Relaxed structures from a DFT study of interstitial O near the interface of HfO2/SiO2 on Si(110)

They can include metastable forms and reference structures, such as a clean host or a free molecule. Learned potentials proposed many of the starting structures, and made any amorphous part.

A periodic cell (H4Hf34O131Si122), relaxed in r2SCAN:
291
Lattice="10.8885 0 0 0 11.549 0 -0.6497 0.8591 35.8661" pbc="T T T"
Si 2.379 5.817 0.177
Si 6.773 3.948 0.338
Si 8.018 5.996 0.26
Si 1.178 7.878 0.327
Si 6.669 7.938 0.271
Si 2.613 9.777 0.277
Si 7.847 10.002 0.329
Si 2.558 2.1 0.426
Si 1.261 0.141 0.475
Si 6.468 0.358 0.535
Si 1.079 3.905 0.527
Si 8.089 2.022 0.56
Si 3.906 5.929 2.086
Si 5.29 7.867 2.204
Si 9.324 9.837 2.238
Si 5.334 4.034 2.251
Si 9.331 5.956 2.26
Si 10.711 7.893 2.279
Si 3.889 9.764 2.271
Si 10.798 0.137 2.401
Si 5.156 0.186 2.413
Si 3.891 2.149 2.357
Si 9.445 2.057 2.435
Si 10.682 4.028 2.443
Si 2.576 5.961 4.118
Si 6.63 0.163 4.244
Si 6.648 4.039 4.209
Si 8 5.964 4.199
Si 1.175 7.868 4.209
Si 6.618 7.865 4.165
Si 2.554 9.769 4.223
Si 7.99 9.788 4.191
Si 1.233 0.161 4.292
Si 2.529 2.135 4.266
Si 7.983 2.09 4.266
Si 1.193 4.065 4.306
Si 5.28 4.041 6.127
Si 3.908 5.959 6.093
Si 9.348 5.965 6.136
Si 5.277 7.871 6.099
Si 10.727 7.873 6.15
Si 3.929 9.791 6.142
Si 9.348 9.792 6.135
Si 5.272 0.178 6.154
Si 10.712 0.173 6.153
Si 3.925 2.116 6.153
Si 9.358 2.109 6.188
Si 10.713 4.048 6.223
Si 7.98 5.968 8.046
Si 6.602 7.874 8.034
Si 1.218 11.726 8.026
Si 2.568 2.115 8.075
Si 7.991 2.115 8.113
Si 1.204 4.035 8.142
Si 6.628 4.036 8.06
Si 2.574 5.949 8.069
Si 1.219 7.887 8.064
Si 2.577 9.806 8.077
Si 7.967 9.794 8.062
Si 6.623 11.738 8.075
Si 9.406 5.985 9.912
Si 10.69 11.719 9.868
Si 3.886 2.127 10.028
Si 9.398 2.114 10.02
Si 5.303 4.018 10.008
Si 3.91 5.922 10.037
Si -0.146 7.907 9.973
Si 5.242 7.875 9.959
Si 3.904 9.816 10.044
Si 9.343 9.806 9.977
Si 5.263 11.743 9.995
Si -0.167 4.063 10.074
Si 6.848 4.014 11.814
Si 8.086 5.989 11.811
Si 6.699 7.869 11.786
Si 1.114 11.728 11.754
Si 2.359 2.164 11.856
Si 1.236 7.861 11.882
Si 8.029 9.817 11.947
Si 6.665 11.765 11.875
Si 8.108 2.053 11.99
Si 2.541 5.936 11.995
Si 2.511 9.839 11.98
Si 1.022 4.067 12.133
Si 5.363 4.092 13.537
Si 5.141 0.434 13.624
Si 3.819 2.337 13.609
Si 5.379 8.003 13.683
Si -0.131 11.715 13.709
Si 4.064 6.003 13.811
Si 9.279 6 13.82
Si -0.074 7.786 13.795
Si 9.492 9.691 13.846
Si 4.09 9.918 13.754
Si 9.223 1.902 14.122
Si 10.445 3.996 14.164
O 1.241 11.861 14.674
H 5.837 0.701 14.886
H 8.284 6.216 14.908
O 6.361 8.338 14.959
O 3.273 2.778 15.141
O 5.624 3.945 15.209
O 0.848 7.818 15.195
O 3.499 5.474 15.304
O 8.761 9.342 15.294
O 8.233 1.485 15.403
O 3.853 9.697 15.383
O 0.266 4.238 15.666
Si 4.098 4.028 15.854
Si 7.277 9.233 15.936
O 6.845 10.791 16.12
Si 1.257 11.55 16.249
O 0.428 10.168 16.404
Si 7.61 0.592 16.63
Si 0.922 8.635 16.579
Si 3.445 9.918 16.909
O 2.703 11.363 16.936
O 0.513 1.173 17.012
Si -0.114 4.519 17.202
O 2.413 8.693 17.215
O 4.048 3.922 17.445
O 9.42 5.407 17.357
O 7.192 8.489 17.353
O 6.526 1.422 17.53
O 8.792 11.668 17.64
O -0.06 8.027 17.681
O 10.428 3.189 18.05
O 1.08 5.272 18.002
O 4.537 9.934 18.106
Si 0.487 1.946 18.407
O 7.06 5.896 18.643
Si 8.651 5.772 18.709
O 1.946 2.33 19.019
Si 6.515 1.817 19.111
O 8.987 7.346 19.176
Hf 6.858 7.951 19.185
Si 10.486 8.02 19.239
O 7.311 3.183 19.337
Hf 3.659 3.73 19.361
Hf 9.13 11.157 19.496
O -0.098 1.029 19.646
Si 1.268 5.569 19.607
O 4.778 7.918 19.669
Si 4.231 9.495 19.66
O 5.009 2.071 19.761
O 2.853 5.602 19.85
O 7.722 9.642 19.875
O 7.267 0.631 19.974
O 0.601 7.008 19.993
O 10.389 9.465 19.965
O 9.009 5.001 20.091
O 2.736 9.821 20.129
O 0.596 4.39 20.482
O 5.033 4.793 20.511
Hf 7.01 4.566 20.726
O 5.235 10.137 20.751
O 6.71 6.733 21.014
Hf 1.625 1.486 21.08
O 3.007 2.979 21.154
Hf 4.498 6.655 21.421
O 9.045 11.316 21.535
Hf 6.92 10.78 21.601
O 3.191 12.05 21.792
Hf 10.112 4.684 21.924
Hf 4.602 2.125 21.997
O 3.098 7.985 22.017
O 0.737 11.22 21.992
O 6.407 3.072 22.055
O 9.561 7.459 22.079
Hf 2.505 10.018 22.144
Hf 10.008 9.449 22.219
O 8.089 5.04 22.539
O 7.811 9.225 22.583
O 5.673 12.022 22.629
O 9.466 2.888 22.671
O 1.034 2.176 22.843
O 3.406 5.596 22.805
Hf 7.747 7.15 22.803
O 0.957 8.804 22.945
O 0.532 5.569 22.999
O 5.616 7.433 23.102
Hf 10.155 0.896 23.232
Hf 1.793 7.003 23.453
O 3.759 2.912 23.738
Hf 7.602 2.938 23.736
O 3.804 10.045 23.762
O 8.256 1.005 23.909
O 9.797 10.502 23.882
O 5.982 4.727 24.43
Hf 4.016 4.859 24.544
Hf 4.893 8.514 24.627
O 6.316 10.142 24.619
Hf 5.01 11.695 24.588
O 8.348 6.799 24.748
O 6.051 1.919 24.764
Hf 1.929 2.305 24.757
O 3.339 7.156 24.834
O 0.204 1.144 25.018
O 3.166 0.774 25.278
O 2.083 4.29 25.287
O 0.696 6.832 25.36
Hf 8.308 10.551 25.401
O 7.965 3.557 25.635
Hf 7.163 5.492 25.99
O 5.867 7.112 26.002
O 9.802 9.277 26.013
Hf 9.819 7.391 26.116
O 8.875 12.032 26.505
O 4.542 9.277 26.622
O 5.364 11.847 26.649
Hf 6.443 2.396 26.712
O 3.883 5.457 26.656
Hf 1.748 5.706 26.815
O 1.611 2.046 26.889
O 7.41 9.754 27.029
Hf -0.092 12.057 27.048
O 4.392 2.591 27.164
O 8.593 6.174 27.314
Hf 3.286 0.803 27.42
O 6.208 4.339 27.358
O 1.741 10.852 27.41
Hf 4.477 7.372 27.479
O 0.146 4.665 27.554
O 2.466 7.583 27.631
Hf 5.809 10.209 27.931
O -0.09 7.408 27.975
Hf 1.131 9.058 28.288
Hf 4.403 4.202 28.412
O -0.41 1.735 28.497
O 6.8 1.865 28.549
O 2.461 4.562 28.474
O 10.347 10.419 28.469
Hf 1.048 3.044 28.686
Hf 9.774 5.686 28.95
O 4.884 6.079 29.046
O 5.41 8.515 28.961
O 4.35 11.455 29.003
O 2.635 1.818 29.267
O 7.918 11.343 29.453
O 8.258 4.626 29.697
Si 9.343 10.603 29.729
Si 7.295 1.231 29.925
O 0.195 4.357 30.112
O 1.699 9.022 30.115
O 8.907 9.171 30.238
O 4.661 3.306 30.3
Hf 4.128 1.137 30.591
O 8.388 2.191 30.624
O 9.734 6.796 30.594
Hf 5.323 7.215 30.671
O 10.169 11.442 30.839
O 6.06 0.958 30.915
Si 8.169 3.758 31.047
O 7.187 7.421 31.165
Si 8.726 7.891 31.194
O 3.964 8.417 31.378
Si 2.373 8.552 31.538
O 0.33 2.305 31.581
Si 0.035 3.92 31.679
Si 5.172 4.04 31.703
O 4.783 5.582 31.726
O 6.776 3.897 31.838
O 1.762 7.096 31.927
Si -0.449 0.95 31.993
O 9.376 4.123 32.092
O 3.414 11.665 32.089
O 1.103 4.661 32.631
O 9.063 8.389 32.7
O 2.011 9.579 32.715
O 4.429 3.068 32.798
O 9.161 1.166 32.927
O 0.679 11.652 32.909
Si 1.272 6.202 33.168
Si 2.412 11.089 33.233
O 1.606 1.022 33.671
O -0.208 6.601 33.658
Si 9.585 7.706 34.053
Si 4.37 3.058 34.432
Si 8.894 1.094 34.515
O 2.256 6.389 34.464
O 8.387 6.946 34.832
O 2.905 10.718 34.77
O 8.046 11.293 34.832
O 2.839 3.128 34.931
O 5.174 4.395 34.9
H 5.116 8.754 34.949
O 5.018 1.677 35.002
O 8.167 2.466 34.982
O -0.609 8.838 34.981
O -0.569 1.014 35.216
H -0.532 4.612 35.264

A periodic cell (H4Hf34O131Si122), relaxed in r2SCAN:
291
Lattice="10.8885 0 0 0 11.549 0 -0.6497 0.8591 35.8661" pbc="T T T"
Si 2.37 5.88 0.138
Si 8.065 6.301 0.164
Si 2.56 9.854 0.246
Si 1.176 7.952 0.316
Si 6.665 8.154 0.255
Si 7.939 10.109 0.4
Si 1.304 0.288 0.457
Si 6.393 0.314 0.495
Si 8.029 1.951 0.462
Si 2.654 2.222 0.527
Si 1.099 3.96 0.51
Si 6.68 3.786 0.687
Si 3.873 6.009 2.067
Si 9.293 5.993 2.218
Si 5.283 7.941 2.186
Si 10.694 7.918 2.261
Si 3.839 9.814 2.254
Si 9.346 9.884 2.3
Si 5.148 0.207 2.433
Si 10.791 0.21 2.367
Si 9.37 2.101 2.398
Si 5.164 4.039 2.414
Si 10.647 4.059 2.394
Si 3.823 2.123 2.517
Si 2.544 5.997 4.112
Si 7.977 6.006 4.178
Si 1.141 7.9 4.205
Si 6.594 7.909 4.158
Si 2.515 9.807 4.215
Si 7.981 9.821 4.226
Si 1.169 0.191 4.306
Si 6.611 0.185 4.264
Si 7.951 2.115 4.267
Si 1.14 4.101 4.291
Si 6.638 4.072 4.263
Si 2.451 2.154 4.373
Si 3.872 5.989 6.095
Si 9.313 5.997 6.132
Si 5.244 7.902 6.092
Si 3.889 9.822 6.139
Si 5.24 0.204 6.168
Si 10.669 0.192 6.173
Si 3.894 2.143 6.21
Si 9.334 2.14 6.189
Si 5.243 4.072 6.162
Si 10.682 4.085 6.221
Si 10.703 7.898 6.155
Si 9.316 9.81 6.173
Si 1.192 0.199 8.037
Si 7.949 5.996 8.046
Si 6.563 7.897 8.036
Si 6.594 0.211 8.087
Si 2.538 2.138 8.117
Si 7.962 2.139 8.114
Si 1.175 4.061 8.144
Si 6.603 4.062 8.081
Si 2.547 5.973 8.077
Si 1.193 7.909 8.069
Si 2.551 9.828 8.084
Si 7.932 9.812 8.088
Si 9.379 6.006 9.913
Si 10.662 11.734 9.876
Si 9.372 2.131 10.021
Si 5.277 4.036 10.027
Si 3.884 5.938 10.046
Si -0.172 7.926 9.978
Si 5.213 7.893 9.965
Si 9.315 9.823 9.995
Si 5.238 11.761 10.01
Si 3.861 2.145 10.06
Si 10.693 4.082 10.075
Si 3.878 9.835 10.052
Si 6.83 4.028 11.823
Si 8.065 6.004 11.816
Si 6.676 7.882 11.787
Si 1.089 11.738 11.76
Si 2.329 2.177 11.875
Si 1.215 7.875 11.882
Si 6.643 11.777 11.889
Si 8.087 2.064 11.996
Si 2.515 5.948 12.002
Si 8.006 9.829 11.966
Si 2.49 9.852 11.989
Si 0.993 4.082 12.136
Si 5.34 4.103 13.54
Si 5.117 0.446 13.638
Si 3.794 2.348 13.619
Si 5.361 8.011 13.686
Si -0.147 11.72 13.72
Si 4.042 6.014 13.818
Si 9.259 6.009 13.826
Si -0.089 7.792 13.798
Si 4.074 9.926 13.764
Si 9.476 9.695 13.863
Si 9.207 1.906 14.129
Si 10.422 4.003 14.169
O 1.232 11.863 14.67
H 5.809 0.718 14.9
H 8.259 6.231 14.908
O 6.356 8.339 14.948
O 3.255 2.791 15.147
O 5.606 3.955 15.205
O 0.849 7.816 15.182
O 3.482 5.482 15.307
O 8.752 9.329 15.304
O 8.214 1.483 15.399
O 3.847 9.688 15.388
O 0.257 4.236 15.657
Si 4.085 4.037 15.865
Si 7.263 9.226 15.946
O 6.835 10.788 16.103
Si 1.254 11.545 16.248
O 0.427 10.16 16.387
Si 7.605 0.581 16.633
Si 0.918 8.628 16.574
Si 3.441 9.91 16.919
O 2.701 11.356 16.931
O 0.51 1.168 17.006
Si -0.117 4.511 17.2
O 2.405 8.684 17.213
O 9.413 5.393 17.345
O 4.045 3.923 17.449
O 7.172 8.479 17.354
O 6.523 1.409 17.531
O 8.794 11.65 17.624
O -0.072 8.018 17.663
O 10.431 3.178 18.042
O 1.079 5.269 17.985
O 4.533 9.922 18.109
Si 0.491 1.937 18.408
O 7.059 5.886 18.633
Si 8.648 5.759 18.703
O 1.952 2.315 19.011
Si 6.521 1.802 19.116
O 8.991 7.331 19.166
Hf 6.859 7.935 19.199
Si 10.488 8.006 19.227
O 7.318 3.169 19.329
Hf 3.668 3.718 19.374
Hf 9.136 11.138 19.489
O -0.094 1.011 19.636
Si 1.273 5.558 19.595
O 4.782 7.896 19.665
Si 4.242 9.474 19.667
O 5.017 2.055 19.76
O 2.857 5.582 19.838
O 7.737 9.627 19.863
O 7.278 0.614 19.968
O 0.614 7.002 19.973
O 10.399 9.449 19.952
O 9.011 4.986 20.08
O 2.751 9.808 20.138
O 0.595 4.383 20.465
O 5.042 4.782 20.511
Hf 7.018 4.549 20.726
O 5.262 10.106 20.747
O 6.728 6.721 21.013
Hf 1.642 1.45 21.075
O 3.017 2.954 21.149
Hf 4.517 6.64 21.441
O 9.06 11.293 21.522
Hf 6.942 10.758 21.607
O 3.208 12.028 21.805
Hf 10.122 4.678 21.919
Hf 4.613 2.111 22.008
O 6.419 3.056 22.048
O 3.114 7.964 22.02
O 0.752 11.191 21.98
O 9.583 7.421 22.078
Hf 10.03 9.421 22.213
Hf 2.52 9.993 22.158
O 8.097 5.023 22.533
O 7.839 9.195 22.567
O 5.69 12.003 22.612
O 9.48 2.883 22.665
O 1.043 2.158 22.819
O 3.431 5.574 22.809
Hf 7.768 7.122 22.817
O 0.973 8.775 22.948
O 0.559 5.537 22.994
O 5.639 7.403 23.11
Hf 10.163 0.882 23.216
Hf 1.812 6.972 23.464
O 3.773 2.906 23.73
Hf 7.613 2.926 23.735
O 3.822 10.007 23.77
O 8.263 0.988 23.879
O 9.814 10.485 23.864
O 6.012 4.693 24.437
Hf 4.044 4.844 24.562
Hf 4.915 8.482 24.645
O 6.34 10.106 24.587
Hf 5.039 11.666 24.571
O 6.064 1.9 24.746
Hf 1.943 2.294 24.74
O 8.374 6.76 24.757
O 3.364 7.114 24.837
O 0.217 1.125 24.991
O 3.187 0.754 25.233
O 2.105 4.275 25.283
O 0.72 6.803 25.36
Hf 8.33 10.513 25.388
O 7.986 3.52 25.641
Hf 7.191 5.45 26.014
O 5.889 7.065 26.006
O 9.828 9.243 25.987
Hf 9.846 7.36 26.129
O 8.889 12.002 26.482
O 4.575 9.228 26.625
O 5.403 11.808 26.616
Hf 6.455 2.356 26.707
O 3.91 5.416 26.672
Hf 1.78 5.687 26.828
O 1.626 2.02 26.852
O 7.435 9.697 26.994
Hf -0.07 12.031 27.023
O 4.41 2.571 27.124
O 8.623 6.137 27.332
Hf 3.306 0.768 27.364
O 6.228 4.3 27.375
O 1.768 10.827 27.369
Hf 4.514 7.317 27.5
O 0.175 4.641 27.564
O 2.506 7.554 27.631
Hf 5.848 10.155 27.926
O -0.05 7.379 27.974
Hf 1.169 9.041 28.289
Hf 4.421 4.132 28.449
O -0.502 10.408 28.44
O -0.391 1.715 28.463
O 2.488 4.537 28.483
O 6.736 1.834 28.566
Hf 1.067 3.017 28.669
O 4.357 11.38 28.919
Hf 9.803 5.651 28.974
O 5.487 8.452 28.952
O 4.901 6.016 29.07
O 2.689 1.81 29.187
O 7.951 11.338 29.4
O 8.275 4.63 29.748
Si 9.385 10.616 29.706
Si 7.293 1.193 29.924
O 0.209 4.287 30.129
O 1.756 9.014 30.102
O 8.918 9.165 30.156
O 4.654 3.264 30.376
Hf 4.144 1.053 30.498
O 8.371 2.172 30.602
O 9.777 6.801 30.59
Hf 5.372 7.152 30.687
O 10.203 11.457 30.8
O 6.072 0.862 30.914
Si 8.184 3.718 31.073
Si 8.766 7.915 31.148
O 7.235 7.423 31.195
O 4.023 8.37 31.344
Si 2.435 8.575 31.545
O 0.402 2.238 31.64
Si 0.066 3.834 31.699
Si 5.19 3.985 31.782
O 4.835 5.54 31.782
O 3.3 11.559 31.847
O 6.798 3.842 31.886
O 1.817 7.093 31.904
Si -0.292 0.807 32.073
O 9.406 4.052 32.114
O 1.102 4.657 32.645
O 9.151 8.485 32.624
O 2.114 9.574 32.727
O 9.224 1.097 32.902
O 4.503 3.093 32.961
O 0.711 11.541 32.993
Si 1.297 6.212 33.131
Si 2.325 11.224 33.171
O -0.169 6.66 33.648
O 2.599 1.356 33.719
Si 9.676 7.83 33.976
Si 3.802 2.265 34.173
Si 8.995 1.184 34.475
O 2.263 6.402 34.458
O 2.776 10.71 34.743
O 8.454 7.144 34.798
O 4.968 1.392 34.934
O 8.122 2.508 34.898
O -0.537 8.952 34.923
H 5.148 8.972 34.908
O 8.249 11.378 34.985
O -0.457 1.39 35.156
H -0.468 4.608 35.222
O 3.215 3.335 35.278
O 6.31 5.958 35.673

A periodic cell (H4Hf34O131Si122), relaxed in HSE06:
291
Lattice="10.8885 0 0 0 11.549 0 -0.6497 0.8591 35.8661" pbc="T T T"
Si 2.397 5.879 0.208
Si 8.023 6.024 0.291
Si 1.171 7.933 0.337
Si 6.711 7.994 0.281
Si 2.554 9.876 0.261
Si 6.766 3.984 0.374
Si 7.904 10.055 0.365
Si 2.592 2.155 0.497
Si 1.247 0.239 0.585
Si 6.506 0.4 0.553
Si 8.11 2.072 0.554
Si 1.114 3.96 0.565
Si 3.929 5.981 2.105
Si 5.309 7.923 2.202
Si 3.894 9.814 2.236
Si 5.357 4.087 2.294
Si 9.338 5.997 2.284
Si 10.72 7.934 2.299
Si 9.328 9.869 2.289
Si 5.184 0.222 2.424
Si 9.443 2.117 2.448
Si 3.939 2.197 2.399
Si 10.766 0.185 2.465
Si 10.696 4.075 2.466
Si 2.592 6.002 4.13
Si 6.663 4.087 4.243
Si 8.01 6.01 4.219
Si 1.19 7.906 4.219
Si 6.62 7.905 4.176
Si 2.57 9.808 4.206
Si 7.993 9.821 4.227
Si 1.25 0.199 4.315
Si 6.642 0.198 4.261
Si 7.984 2.133 4.278
Si 2.542 2.173 4.282
Si 1.209 4.105 4.322
Si 5.285 4.075 6.144
Si 3.915 5.991 6.105
Si 9.361 6 6.146
Si 5.28 7.902 6.106
Si 3.936 9.824 6.133
Si 5.278 0.21 6.16
Si 10.722 0.204 6.167
Si 3.935 2.148 6.166
Si 9.369 2.141 6.191
Si 10.723 4.08 6.231
Si 10.741 7.905 6.157
Si 9.361 9.822 6.154
Si 1.228 0.203 8.033
Si 7.987 5.993 8.046
Si 6.61 7.899 8.035
Si 6.632 0.213 8.074
Si 2.573 2.14 8.08
Si 7.999 2.14 8.113
Si 1.211 4.059 8.147
Si 6.638 4.061 8.067
Si 2.578 5.973 8.073
Si 1.23 7.911 8.066
Si 2.584 9.831 8.068
Si 7.974 9.818 8.069
Si 9.415 6.002 9.904
Si 10.697 11.736 9.867
Si 3.892 2.144 10.027
Si 9.405 2.129 10.016
Si 5.306 4.034 10.007
Si 3.915 5.938 10.034
Si -0.139 7.925 9.967
Si 5.245 7.892 9.953
Si 3.909 9.833 10.031
Si 9.352 9.823 9.976
Si 5.265 11.759 9.982
Si -0.162 4.078 10.072
Si 6.856 4.024 11.799
Si 8.086 5.999 11.791
Si 6.704 7.88 11.773
Si 1.121 11.739 11.75
Si 2.366 2.175 11.851
Si 1.242 7.87 11.871
Si 8.03 9.826 11.933
Si 6.666 11.771 11.855
Si 8.105 2.057 11.977
Si 2.543 5.943 11.986
Si 2.514 9.848 11.962
Si 1.027 4.075 12.126
Si 5.373 4.103 13.522
Si 5.147 0.434 13.604
Si 3.838 2.346 13.594
Si 5.382 8.007 13.668
Si 4.092 9.92 13.732
Si -0.136 11.71 13.695
Si 4.072 6.007 13.794
Si 9.276 5.993 13.793
Si -0.084 7.779 13.773
Si 9.485 9.686 13.831
Si 9.219 1.895 14.104
Si 10.436 3.989 14.14
O 1.228 11.855 14.662
H 5.861 0.679 14.857
H 8.286 6.207 14.885
O 6.351 8.339 14.947
O 3.295 2.789 15.118
O 5.635 3.961 15.187
O 0.823 7.791 15.174
O 3.514 5.479 15.283
O 8.747 9.327 15.266
O 8.242 1.473 15.388
O 3.842 9.689 15.353
O 0.237 4.222 15.645
Si 4.114 4.036 15.838
Si 7.271 9.226 15.927
O 6.854 10.787 16.103
Si 1.251 11.522 16.23
O 0.425 10.14 16.362
Si 7.624 0.581 16.619
Si 0.91 8.61 16.554
Si 3.433 9.887 16.881
O 2.693 11.329 16.915
O 0.513 1.135 17.007
Si -0.139 4.488 17.184
O 2.404 8.66 17.17
O 9.392 5.366 17.344
O 7.183 8.482 17.339
O 4.054 3.919 17.424
O 6.543 1.413 17.516
O 8.8 11.65 17.624
O -0.064 8.02 17.668
O 10.421 3.151 18.02
O 1.047 5.247 17.98
O 4.514 9.89 18.082
Si 0.486 1.919 18.392
O 7.049 5.883 18.631
Si 8.637 5.747 18.698
O 1.941 2.307 18.999
Si 6.526 1.8 19.098
O 8.981 7.321 19.15
Hf 6.852 7.931 19.173
Si 10.479 7.993 19.223
O 7.309 3.168 19.327
Hf 3.658 3.706 19.34
Hf 9.134 11.128 19.48
O -0.094 1.003 19.63
Si 1.245 5.532 19.584
Si 4.226 9.461 19.641
O 5.019 2.049 19.74
O 4.773 7.888 19.659
O 2.829 5.553 19.816
O 7.73 9.621 19.851
O 7.28 0.612 19.952
O 0.588 6.975 19.968
O 10.383 9.431 19.956
O 8.991 4.983 20.079
O 2.742 9.787 20.129
O 0.568 4.366 20.463
O 5.019 4.775 20.501
Hf 6.995 4.547 20.716
O 5.252 10.11 20.7
O 6.703 6.714 21.005
Hf 1.623 1.444 21.064
O 3.009 2.932 21.122
Hf 4.494 6.631 21.428
O 9.044 11.28 21.516
Hf 6.925 10.75 21.571
O 3.185 12.014 21.785
Hf 10.099 4.666 21.916
Hf 4.6 2.089 21.974
O 6.399 3.049 22.047
O 3.089 7.95 22.018
O 0.73 11.182 21.98
O 9.554 7.437 22.1
Hf 2.495 9.981 22.141
Hf 10 9.425 22.227
O 8.076 5.02 22.517
O 7.794 9.197 22.559
O 5.671 11.985 22.603
O 9.463 2.879 22.68
O 1.026 2.136 22.816
O 3.411 5.567 22.805
Hf 7.736 7.121 22.804
O 0.955 8.774 22.945
O 0.529 5.542 22.981
O 5.61 7.388 23.102
Hf 10.148 0.87 23.229
Hf 1.79 6.966 23.454
O 3.76 2.875 23.709
Hf 7.594 2.907 23.73
O 3.805 9.996 23.747
O 8.258 0.984 23.885
O 9.781 10.483 23.882
O 5.979 4.671 24.449
Hf 4.012 4.8 24.543
Hf 4.881 8.468 24.632
O 6.298 10.104 24.635
Hf 4.993 11.656 24.554
Hf 1.915 2.277 24.735
O 8.322 6.735 24.749
O 6.082 1.846 24.761
O 3.331 7.106 24.837
O 0.199 1.141 25.004
O 3.141 0.74 25.211
O 2.065 4.262 25.254
O 0.675 6.799 25.36
Hf 8.285 10.55 25.432
O 7.956 3.522 25.633
Hf 7.138 5.439 26.014
O 5.852 7.063 26.007
O 9.7 9.218 26
Hf 9.789 7.341 26.108
O 8.902 12.037 26.495
O 3.87 5.381 26.646
O 4.49 9.192 26.603
O 5.276 11.788 26.625
Hf 6.456 2.364 26.698
Hf 1.735 5.654 26.798
O 1.616 2.029 26.881
O 4.422 2.613 26.96
O 7.356 9.853 27.091
Hf -0.071 12.095 27.055
Hf 3.31 0.808 27.346
O 8.578 6.143 27.318
O 6.22 4.281 27.405
O 1.746 10.853 27.388
Hf 4.441 7.271 27.469
O 0.138 4.686 27.616
O 2.43 7.531 27.604
Hf 5.689 10.159 27.913
O -0.151 7.446 27.981
Hf 1.13 9.045 28.253
Hf 4.351 4.067 28.409
O 6.721 1.745 28.542
O -0.38 1.778 28.493
O 2.446 4.604 28.491
O -0.497 10.452 28.49
Hf 1.106 3.042 28.779
O 5.365 8.438 28.926
O 2.979 2.04 29.028
Hf 9.761 5.712 28.962
O 4.851 5.986 29.04
O 4.274 11.407 29.01
O 8.041 11.39 29.577
O 8.245 4.68 29.77
Si 9.452 10.651 29.795
Si 7.275 1.216 29.947
O 1.72 8.964 30.074
O 0.153 4.392 30.154
O 9.048 9.222 30.329
O 4.731 3.306 30.361
Hf 4.115 1.155 30.572
O 9.739 6.805 30.635
Hf 5.339 7.17 30.624
O 8.298 2.236 30.651
O 1.475 2.186 30.765
O 6.023 0.899 30.913
O -0.534 11.463 30.879
Si 8.138 3.787 31.091
O 7.196 7.494 31.09
Si 8.741 7.919 31.208
O 3.985 8.38 31.345
Si 2.399 8.491 31.478
O 0.346 2.355 31.678
Si 0.005 4.051 31.715
Si 5.185 4.064 31.754
O 4.791 5.6 31.759
O 6.785 3.955 31.94
O 1.792 7.055 31.923
O 3.362 11.748 32.13
Si -0.269 0.807 32.152
O 9.362 4.1 32.154
O 1.086 4.696 32.699
O 9.003 8.367 32.747
O 2.01 9.517 32.657
O 4.433 3.116 32.858
O 9.288 1.139 32.964
Si 2.328 11.025 33.123
O 0.906 11.808 33.061
Si 1.295 6.243 33.209
O -0.179 6.657 33.688
Si 9.577 7.719 34.087
Si 4.359 3.078 34.478
O 2.275 6.446 34.498
Si 8.977 1.173 34.551
O 2.738 10.949 34.7
O 8.416 6.932 34.887
O 8.189 11.357 34.931
O 5.04 1.713 35.039
O 8.178 2.517 34.97
O 2.815 3.086 34.957
O 5.115 4.427 34.987
H 5.162 8.83 34.955
O -0.626 8.865 35.004
O -0.471 1.248 35.229
H -0.478 4.648 35.291
